Relaxed structures: P63/mmc Hf(0001) on P6/mmm YCu5(0001)

7 cells of Hf(0001) on 3 of YCu5(0001), with [1-540] along [1-100]; the film is strained by +2.7% and +2.7% in the plane and −1.0% along its normal. The learned potential PET-MAD placed the film on the substrate, for up to three pairs of terminations. DFT then relaxed up to 6 Å on each side of the interface, with the rest of the substrate held and the rest of the film rigid, and the same atoms of each slab alone.

The interface (Cu45Hf35Y9), relaxed in r2SCAN+rVV10:
89
Lattice="0 8.6514 0 -7.4923 -4.3257 0 0 0 35.84" pbc="T T F"
Cu -4.997 -2.882 6.877
Cu -2.497 -1.44 6.877
Cu -2.5 1.444 6.877
Cu -4.995 2.886 6.877
Cu 0 2.886 6.877
Cu -0.002 5.769 6.877
Y -4.998 0.001 7.106
Y -0.003 0.001 7.106
Y -2.501 4.327 7.106
Cu -6.242 -2.161 8.893
Cu -3.746 -2.162 8.892
Cu -2.498 0 8.892
Cu -6.244 2.163 8.892
Cu -3.745 2.164 8.893
Cu -1.249 2.163 8.892
Cu -4.995 4.326 8.892
Cu 0 4.326 8.892
Cu -1.247 6.49 8.893
Cu -4.994 -2.883 10.892
Cu -2.498 -1.441 10.893
Y -4.995 0.001 10.942
Y 0 0.001 10.942
Cu -7.491 1.443 10.892
Cu -2.496 1.443 10.892
Cu -4.995 2.884 10.893
Cu 0 2.884 10.893
Y -2.498 4.327 10.942
Cu -6.231 -2.174 12.876
Cu -7.487 0.021 12.867
Cu -2.495 -0.023 12.862
Cu -6.239 2.164 12.913
Cu -3.754 2.175 12.872
Cu -1.244 2.161 12.883
Cu -4.993 4.325 12.924
Cu -3.745 6.486 12.908
Cu -1.242 6.486 12.906
Cu -7.433 -1.365 14.793
Cu -2.548 1.361 14.781
Cu -4.989 -2.844 14.916
Cu -2.507 -1.433 14.888
Cu -7.47 1.422 14.905
Cu -4.979 2.845 14.919
Y -7.404 4.335 15.048
Y -2.562 4.315 15.062
Y -4.994 -0.006 15.206
Cu -1.243 2.142 16.591
Cu -6.332 -2.077 16.912
Cu -2.229 0.008 16.86
Cu -3.652 2.036 16.901
Cu -0.284 4.295 16.891
Cu -1.226 6.505 16.86
Cu -3.784 -2.104 17.007
Cu -6.18 2.14 17.007
Cu -4.955 4.335 16.995
Hf -2.27 5.226 18.998
Hf -0.122 7.832 19.001
Hf -3.389 -0.287 19.12
Hf -6.542 0.364 19.107
Hf -1.208 2.216 19.105
Hf -5.429 -2.777 19.213
Hf -4.49 2.812 19.205
Hf -6.944 -1.465 21.54
Hf -1.557 0.367 21.506
Hf -4.778 0.916 21.55
Hf -2.613 3.472 21.514
Hf -0.498 5.954 21.468
Hf -3.63 6.499 21.537
Hf -5.909 4.029 21.563
Hf -5.484 -2.748 24.01
Hf -3.344 -0.276 24.01
Hf -6.555 0.342 24.01
Hf -1.203 2.195 24.01
Hf -4.414 2.813 24.01
Hf -2.273 5.285 24.01
Hf -0.133 7.757 24.01
Hf -3.703 -2.132 26.555
Hf -6.913 -1.514 26.555
Hf -1.562 0.339 26.555
Hf -4.773 0.957 26.555
Hf -2.632 3.429 26.555
Hf -5.843 4.047 26.555
Hf -0.491 5.901 26.555
Hf -5.488 -2.75 28.936
Hf -3.347 -0.278 28.936
Hf -6.558 0.34 28.936
Hf -1.206 2.194 28.936
Hf -4.417 2.812 28.936
Hf -2.277 5.284 28.936
Hf -0.136 7.755 28.936

The strained slab of P63/mmc Hf(0001) alone (Hf35), relaxed in r2SCAN+rVV10:
35
Lattice="0 8.6514 0 -7.4923 -4.3257 0 0 0 23.04" pbc="T T F"
Hf -5.464 -2.777 6.667
Hf -3.325 -0.308 6.666
Hf -6.536 0.31 6.666
Hf -1.184 2.165 6.667
Hf -4.395 2.783 6.667
Hf -2.254 5.255 6.667
Hf -0.115 7.726 6.667
Hf -6.892 -1.524 9.002
Hf -1.542 0.329 9.001
Hf -4.752 0.947 9.001
Hf -2.611 3.419 9.002
Hf -5.822 4.038 9.001
Hf -0.47 5.891 9.002
Hf -3.681 6.509 9.002
Hf -5.453 -2.755 11.519
Hf -3.312 -0.284 11.519
Hf -6.523 0.334 11.519
Hf -1.172 2.188 11.519
Hf -4.383 2.806 11.519
Hf -2.242 5.278 11.519
Hf -0.101 7.75 11.519
Hf -6.882 -1.522 14.064
Hf -1.53 0.332 14.064
Hf -4.741 0.95 14.064
Hf -2.601 3.422 14.064
Hf -5.812 4.04 14.064
Hf -0.46 5.894 14.064
Hf -3.671 6.512 14.064
Hf -5.456 -2.757 16.445
Hf -3.316 -0.285 16.445
Hf -6.527 0.333 16.445
Hf -1.175 2.187 16.445
Hf -4.386 2.805 16.445
Hf -2.245 5.276 16.445
Hf -0.105 7.748 16.445

The interface (Cu45Hf35Y9), relaxed in r2SCAN+rVV10:
89
Lattice="0 8.6514 0 -7.4923 -4.3257 0 0 0 35.84" pbc="T T F"
Cu -6.249 -2.165 6.797
Cu -3.749 -2.163 6.799
Cu -2.502 0.002 6.799
Cu -6.246 2.163 6.799
Cu -3.752 2.161 6.797
Cu -1.251 2.163 6.799
Cu -4.999 4.327 6.799
Cu -0.004 4.327 6.799
Cu -1.254 6.487 6.797
Cu -4.997 -2.882 8.743
Cu -7.491 -1.441 8.742
Cu -2.496 -1.441 8.742
Y -4.996 0 8.67
Y -0.001 0 8.67
Cu -2.499 1.444 8.743
Cu -4.994 2.885 8.742
Y -2.498 4.326 8.67
Cu -0.002 5.77 8.743
Cu -6.245 -2.163 10.728
Cu -3.747 -2.164 10.726
Cu -2.501 0 10.726
Cu -6.244 2.162 10.726
Cu -3.747 2.163 10.728
Cu -1.249 2.162 10.726
Cu -4.998 4.326 10.726
Cu -0.003 4.326 10.726
Cu -1.25 6.489 10.728
Y -2.501 4.325 12.528
Y -4.999 0 12.602
Y -7.487 4.326 12.595
Cu -4.989 -2.872 12.754
Cu -7.483 1.43 12.757
Cu -2.508 1.436 12.759
Cu -5.003 2.894 12.759
Cu -0.015 2.875 12.755
Cu -2.486 7.214 12.758
Cu -3.732 -2.123 14.736
Cu -7.459 -0.035 14.738
Cu -3.789 2.147 14.735
Cu -1.268 2.12 14.733
Cu -5.028 4.361 14.733
Cu -1.206 6.493 14.728
Cu -6.245 -2.158 14.79
Cu -2.498 -0.005 14.798
Cu -6.241 2.162 14.79
Y -2.501 4.317 16.151
Y -4.991 0.002 16.399
Y -0.002 -0.002 16.374
Cu -2.668 1.554 16.916
Cu -0.188 2.808 16.905
Cu -4.964 3.086 16.912
Cu -0.018 5.563 16.914
Cu -4.824 5.851 16.905
Cu -2.32 7.066 16.908
Hf -3.551 -1.228 19.19
Hf -6.77 -0.625 19.2
Hf -1.398 1.196 19.192
Hf -4.624 1.839 19.199
Hf -2.486 4.33 19.218
Hf -5.741 4.921 19.193
Hf -0.331 6.843 19.199
Hf -7.119 -2.468 21.622
Hf -1.781 -0.602 21.624
Hf -4.983 0.002 21.636
Hf -2.837 2.498 21.597
Hf -6.055 3.094 21.623
Hf -0.715 4.949 21.599
Hf -3.903 5.569 21.592
Hf -3.558 -1.236 24.099
Hf -6.769 -0.618 24.099
Hf -1.418 1.236 24.099
Hf -4.629 1.854 24.099
Hf -2.488 4.326 24.099
Hf -5.699 4.944 24.099
Hf -0.347 6.798 24.099
Hf -7.128 -2.474 26.643
Hf -1.777 -0.62 26.643
Hf -4.988 -0.002 26.643
Hf -2.847 2.47 26.643
Hf -6.058 3.088 26.643
Hf -0.706 4.942 26.643
Hf -3.917 5.56 26.643
Hf -3.562 -1.237 29.025
Hf -6.773 -0.619 29.025
Hf -1.421 1.234 29.025
Hf -4.632 1.852 29.025
Hf -2.491 4.324 29.025
Hf -5.702 4.942 29.025
Hf -0.351 6.796 29.025
